Relaxed structures from a DFT study of the reaction CH3* + H* → CH4(g) (recombinative desorption) at the two atoms of one dimer (Ge-CH3 and Ge-H) on otherwise clean Ge(001)-2×1

They can include metastable forms and reference structures, such as a clean host or a free molecule. Learned potentials proposed many of the starting structures, and made any amorphous part.

A slab (CGe112H36), relaxed in r2SCAN+rVV10 with the first 64 atoms held:
149
Lattice="16.001 0 0 0 16.001 0 0 0 25" pbc="T T F"
H 2 0.829 6
H 6 0.829 6
H 10.001 0.829 6
H 14.001 0.829 6
H 2 3.171 6
H 6 3.171 6
H 10.001 3.171 6
H 14.001 3.171 6
H 2 4.829 6
H 6 4.829 6
H 10.001 4.829 6
H 14.001 4.829 6
H 2 7.171 6
H 6 7.171 6
H 10.001 7.171 6
H 14.001 7.171 6
H 2 8.83 6
H 6 8.83 6
H 10.001 8.83 6
H 14.001 8.83 6
H 2 11.172 6
H 6 11.172 6
H 10.001 11.172 6
H 14.001 11.172 6
H 2 12.83 6
H 6 12.83 6
H 10.001 12.83 6
H 14.001 12.83 6
H 2 15.172 6
H 6 15.172 6
H 10.001 15.172 6
H 14.001 15.172 6
Ge 2 2 7
Ge 6 2 7
Ge 10.001 2 7
Ge 14.001 2 7
Ge 2 6 7
Ge 6 6 7
Ge 10.001 6 7
Ge 14.001 6 7
Ge 2 10.001 7
Ge 6 10.001 7
Ge 10.001 10.001 7
Ge 14.001 10.001 7
Ge 2 14.001 7
Ge 6 14.001 7
Ge 10.001 14.001 7
Ge 14.001 14.001 7
Ge 0 2 8.414
Ge 4 2 8.414
Ge 8.001 2 8.414
Ge 12.001 2 8.414
Ge 0 6 8.414
Ge 4 6 8.414
Ge 8.001 6 8.414
Ge 12.001 6 8.414
Ge 0 10.001 8.414
Ge 4 10.001 8.414
Ge 8.001 10.001 8.414
Ge 12.001 10.001 8.414
Ge 0 14.001 8.414
Ge 4 14.001 8.414
Ge 8.001 14.001 8.414
Ge 12.001 14.001 8.414
Ge 4.015 0 9.826
Ge 7.939 0 9.824
Ge 12.012 -0.001 9.827
Ge 15.937 0 9.823
Ge 4.06 3.999 9.821
Ge 7.987 3.998 9.82
Ge 12.06 3.999 9.824
Ge 15.983 4.001 9.826
Ge 4.012 8 9.825
Ge 7.951 8.001 9.821
Ge 12.021 8 9.822
Ge 15.935 8.001 9.826
Ge 4.06 12.002 9.821
Ge 7.988 12.004 9.821
Ge 12.061 12.001 9.824
Ge 15.984 12.001 9.826
Ge 1.967 0.001 11.144
Ge 2.031 4.002 11.143
Ge 10.026 4.004 11.143
Ge 1.967 8.001 11.146
Ge 9.979 8.001 11.143
Ge 2.031 12.003 11.143
Ge 10.027 11.999 11.144
Ge 9.966 0 11.152
Ge 5.974 -0.001 11.332
Ge 13.971 0 11.331
Ge 6.03 3.993 11.32
Ge 14.027 4.006 11.333
Ge 5.981 8 11.317
Ge 13.972 8 11.337
Ge 6.03 12.006 11.32
Ge 14.027 11.994 11.334
Ge 2.001 2.002 12.531
Ge 10.008 2.005 12.535
Ge 2.001 6 12.537
Ge 10.044 5.996 12.516
Ge 2.001 10.004 12.533
Ge 10.043 10.006 12.515
Ge 2.002 14.002 12.534
Ge 10.008 13.998 12.54
Ge 6.003 2 12.794
Ge 14.004 2.001 12.79
Ge 5.993 5.997 12.771
Ge 13.985 5.998 12.803
Ge 5.992 10.002 12.772
Ge 13.986 10.001 12.804
Ge 6.003 13.998 12.793
Ge 14.005 13.998 12.789
Ge 0.09 1.87 14.128
Ge 8.092 1.858 14.133
Ge 3.913 2.128 14.127
Ge 11.921 2.129 14.132
Ge 3.918 5.867 14.131
Ge 11.887 5.913 14.124
Ge 8.103 6.033 14.068
Ge 0.082 6.127 14.126
Ge 0.084 9.869 14.125
Ge 8.103 9.965 14.067
Ge 3.915 10.131 14.128
Ge 11.886 10.088 14.124
Ge 3.916 13.869 14.129
Ge 11.924 13.87 14.136
Ge 0.089 14.126 14.129
Ge 8.09 14.14 14.135
Ge 11.021 -0.001 14.918
Ge 0.985 4.001 14.917
Ge 9.047 3.955 14.928
Ge 3.017 7.998 14.911
Ge 0.986 11.995 14.916
Ge 9.046 12.043 14.93
Ge 3.014 15.998 14.913
Ge 11.321 8 15.293
Ge 8.826 7.999 15.36
Ge 8.629 -0.001 15.747
Ge 3.379 3.996 15.743
Ge 11.426 4.019 15.733
Ge 0.629 7.998 15.735
Ge 3.38 12 15.744
Ge 11.425 11.98 15.734
Ge 0.625 15.999 15.741
H 11.785 8.002 16.764
H 6.993 7.998 17.135
C 8.081 8.002 17.179
H 8.426 7.116 17.712
H 8.421 8.894 17.706
